Relaxed crystal structures

HfZrSeS5 (Pm), relaxed in optB86b-vdW:
{"group": "Pm", "cell": {"a": 5.111, "b": 3.625, "c": 9.206, "beta": 97.47}, "sites": [["Hf", "1a", 0, 0, 0], ["Zr", "1b", 0.4302, 0.5, 0.6965], ["Se", "1a", 0.172, 0, 0.5016], ["S", "1a", 0.4768, 0, 0.9025], ["S", "1a", 0.6174, 0, 0.5364], ["S", "1b", 0.2481, 0.5, 0.1675], ["S", "1b", 0.8379, 0.5, 0.1722], ["S", "1b", 0.9539, 0.5, 0.7977]]}

ZrSeS2 (P21/m), relaxed in optB86b-vdW:
{"group": "P2_1/m", "cell": {"a": 5.336, "b": 3.673, "c": 9.113, "beta": 97.14}, "sites": [["Zr", "2e", 0.2149, 0.25, 0.3347], ["Se", "2e", 0.737, 0.25, 0.4402], ["S", "2e", 0.0207, 0.25, 0.8321], ["S", "2e", 0.6283, 0.25, 0.8368]]}

ZrSe3 (P21/m), relaxed in optB86b-vdW:
{"group": "P2_1/m", "cell": {"a": 5.42, "b": 3.747, "c": 9.466, "beta": 97.42}, "sites": [["Zr", "2e", 0.2145, 0.25, 0.342], ["Se", "2e", 0.0495, 0.25, 0.827], ["Se", "2e", 0.6096, 0.25, 0.8347], ["Se", "2e", 0.7369, 0.25, 0.4445]]}

Zr2Se3S3 (Pm), relaxed in optB86b-vdW:
{"group": "Pm", "cell": {"a": 5.328, "b": 3.693, "c": 9.33, "beta": 97.41}, "sites": [["Zr", "1a", 0, 0, 0], ["Zr", "1b", 0.429, 0.5, 0.6759], ["Se", "1a", 0.1764, 0, 0.4921], ["Se", "1a", 0.4764, 0, 0.8956], ["Se", "1b", 0.9519, 0.5, 0.7808], ["S", "1a", 0.6038, 0, 0.5184], ["S", "1b", 0.2375, 0.5, 0.1623], ["S", "1b", 0.8447, 0.5, 0.1676]]}

ZrSe2S (P21/m), relaxed in optB86b-vdW:
{"group": "P2_1/m", "cell": {"a": 5.268, "b": 3.695, "c": 9.327, "beta": 97.59}, "sites": [["Zr", "2e", 0.2171, 0.25, 0.353], ["Se", "2e", 0.0583, 0.25, 0.821], ["Se", "2e", 0.6099, 0.25, 0.8344], ["S", "2e", 0.7369, 0.25, 0.4486]]}

ZrS3 (P21/m), relaxed in optB86b-vdW:
{"group": "P2_1/m", "cell": {"a": 5.134, "b": 3.623, "c": 8.995, "beta": 97.17}, "sites": [["Zr", "2e", 0.2162, 0.25, 0.345], ["S", "2e", 0.0287, 0.25, 0.8288], ["S", "2e", 0.622, 0.25, 0.8328], ["S", "2e", 0.7376, 0.25, 0.4447]]}

HfZrS6 (Pm), relaxed in optB86b-vdW:
{"group": "Pm", "cell": {"a": 5.113, "b": 3.604, "c": 8.987, "beta": 97.21}, "sites": [["Hf", "1a", 0, 0, 0], ["Zr", "1b", 0.4318, 0.5, 0.6899], ["S", "1a", 0.1858, 0, 0.5155], ["S", "1a", 0.4786, 0, 0.9012], ["S", "1a", 0.5943, 0, 0.5119], ["S", "1b", 0.2464, 0.5, 0.1723], ["S", "1b", 0.836, 0.5, 0.1759], ["S", "1b", 0.954, 0.5, 0.7918]]}
